Relaxed surfaces of TbNb4S8 (P63/mmc)

Miller indices refer to the conventional cell with roughly a = 6.7 Å, c = 13.9 Å. A slab's termination, or an adsorbate's site, needn't be the most stable one. Unless it was free, the lattice is the bulk crystal's, which may come from another functional.

A (0001) slab with O added as an adsorbate (16 Nb, 1 O, 32 S and 4 Tb atoms), relaxed in RPBE with the first 43 atoms held:
53
Lattice="6.7818 0 0 0 11.7465 0 0 0 29.4011" pbc="T T F"
Tb 0 11.73 6.815
S 3.391 9.781 8.323
S 1.739 1.009 8.369
S 5.043 1.009 8.369
S 0 3.927 8.361
S 3.391 3.937 8.397
S 1.699 6.851 8.393
S 5.083 6.851 8.393
S 0 9.714 8.36
Nb 1.67 2.984 9.949
Nb 5.112 2.984 9.949
Nb 0 5.857 9.935
Nb 3.391 5.888 9.931
Nb 1.763 8.814 9.934
Nb 5.019 8.814 9.934
Nb 0 11.735 9.946
Nb 3.391 11.669 9.945
S 1.714 0.984 11.5
S 5.068 0.984 11.5
S 0 3.926 11.517
S 3.391 3.92 11.526
S 1.687 6.867 11.517
S 5.095 6.867 11.517
S 0 9.754 11.491
S 3.391 9.786 11.534
Tb 0 11.724 13.429
Tb 3.391 5.896 13.472
S 3.391 1.948 15.384
S 0 1.954 15.375
S 1.677 4.889 15.401
S 5.105 4.889 15.401
S 0 7.834 15.367
S 3.391 7.866 15.41
S 1.704 10.753 15.384
S 5.078 10.753 15.384
Nb 3.391 0.016 16.966
Nb 1.721 2.889 16.952
Nb 5.061 2.889 16.952
Nb 3.391 5.885 16.955
Nb 0 5.951 16.957
Nb 1.628 8.806 16.967
Nb 5.154 8.806 16.967
Nb 0 11.732 16.97
S 0 1.947 18.491
S 3.391 1.948 18.526
S 1.672 4.884 18.504
S 5.11 4.884 18.504
S 3.391 7.872 18.511
S 1.697 10.766 18.5
S 5.085 10.766 18.5
S 0 7.841 18.557
Tb 3.391 5.894 20.61
O 3.382 5.998 22.471

A (0001) slab (16 Nb, 32 S and 4 Tb atoms), relaxed in RPBE with the first 43 atoms held:
52
Lattice="6.7818 0 0 0 11.7465 0 0 0 29.4011" pbc="T T F"
Tb 0 11.73 6.815
S 3.391 9.781 8.323
S 1.739 1.009 8.369
S 5.043 1.009 8.369
S 0 3.927 8.361
S 3.391 3.937 8.397
S 1.699 6.851 8.393
S 5.083 6.851 8.393
S 0 9.714 8.36
Nb 1.67 2.984 9.949
Nb 5.112 2.984 9.949
Nb 0 5.857 9.935
Nb 3.391 5.888 9.931
Nb 1.763 8.814 9.934
Nb 5.019 8.814 9.934
Nb 0 11.735 9.946
Nb 3.391 11.669 9.945
S 1.714 0.984 11.5
S 5.068 0.984 11.5
S 0 3.926 11.517
S 3.391 3.92 11.526
S 1.687 6.867 11.517
S 5.095 6.867 11.517
S 0 9.754 11.491
S 3.391 9.786 11.534
Tb 0 11.724 13.429
Tb 3.391 5.896 13.472
S 3.391 1.948 15.384
S 0 1.954 15.375
S 1.677 4.889 15.401
S 5.105 4.889 15.401
S 0 7.834 15.367
S 3.391 7.866 15.41
S 1.704 10.753 15.384
S 5.078 10.753 15.384
Nb 3.391 0.016 16.966
Nb 1.721 2.889 16.952
Nb 5.061 2.889 16.952
Nb 3.391 5.885 16.955
Nb 0 5.951 16.957
Nb 1.628 8.806 16.967
Nb 5.154 8.806 16.967
Nb 0 11.732 16.97
S 0 1.936 18.504
S 3.391 1.947 18.539
S 1.653 4.865 18.532
S 5.129 4.865 18.532
S 3.391 7.906 18.538
S 1.692 10.769 18.508
S 5.09 10.769 18.508
S 0 7.838 18.578
Tb 3.391 5.894 20.086

A (0001) slab with CO added as an adsorbate (1 C, 16 Nb, 1 O, 32 S and 4 Tb atoms), relaxed in RPBE with the first 43 atoms held:
54
Lattice="6.7818 0 0 0 11.7465 0 0 0 29.4011" pbc="T T F"
Tb 0 11.73 6.815
S 3.391 9.781 8.323
S 1.739 1.009 8.369
S 5.043 1.009 8.369
S 0 3.927 8.361
S 3.391 3.937 8.397
S 1.699 6.851 8.393
S 5.083 6.851 8.393
S 0 9.714 8.36
Nb 1.67 2.984 9.949
Nb 5.112 2.984 9.949
Nb 0 5.857 9.935
Nb 3.391 5.888 9.931
Nb 1.763 8.814 9.934
Nb 5.019 8.814 9.934
Nb 0 11.735 9.946
Nb 3.391 11.669 9.945
S 1.714 0.984 11.5
S 5.068 0.984 11.5
S 0 3.926 11.517
S 3.391 3.92 11.526
S 1.687 6.867 11.517
S 5.095 6.867 11.517
S 0 9.754 11.491
S 3.391 9.786 11.534
Tb 0 11.724 13.429
Tb 3.391 5.896 13.472
S 3.391 1.948 15.384
S 0 1.954 15.375
S 1.677 4.889 15.401
S 5.105 4.889 15.401
S 0 7.834 15.367
S 3.391 7.866 15.41
S 1.704 10.753 15.384
S 5.078 10.753 15.384
Nb 3.391 0.016 16.966
Nb 1.721 2.889 16.952
Nb 5.061 2.889 16.952
Nb 3.391 5.885 16.955
Nb 0 5.951 16.957
Nb 1.628 8.806 16.967
Nb 5.154 8.806 16.967
Nb 0 11.732 16.97
S 0 1.939 18.5
S 3.391 1.945 18.535
S 1.668 4.878 18.535
S 5.114 4.878 18.535
S 3.391 7.883 18.541
S 1.693 10.767 18.505
S 5.088 10.767 18.505
S 0 7.841 18.572
Tb 3.391 5.89 20.191
C 3.39 5.768 22.776
O 3.389 5.719 23.929
